Relaxed crystal structures

TiTa5C4 (C2/m), relaxed in r2SCAN:
{"group": "C2/m", "cell": {"a": 13.586, "b": 3.095, "c": 6.184, "beta": 103.61}, "sites": [["Ti", "2a", 0, 0, 0], ["Ta", "2c", 0, 0, 0.5], ["Ta", "4i", 0.3342, 0, 0.6731], ["Ta", "4i", 0.3355, 0, 0.1589], ["C", "4i", 0.1653, 0, 0.0838], ["C", "4i", 0.4973, 0, 0.7506]]}

Ti2Ta2In (I4/mmm), relaxed in PBEsol:
{"group": "I4/mmm", "cell": {"a": 3.299, "c": 16.301}, "sites": [["Ti", "4e", 0, 0, 0.3923], ["Ta", "4e", 0, 0, 0.2017], ["In", "2a", 0, 0, 0]]}

TiTa (P4/nmm), relaxed in PBEsol:
{"group": "P4/nmm", "origin": 2, "cell": {"a": 3.262, "c": 6.444}, "sites": [["Ti", "2c", 0.25, 0.25, 0.1309], ["Ta", "2c", 0.25, 0.25, 0.623]]}
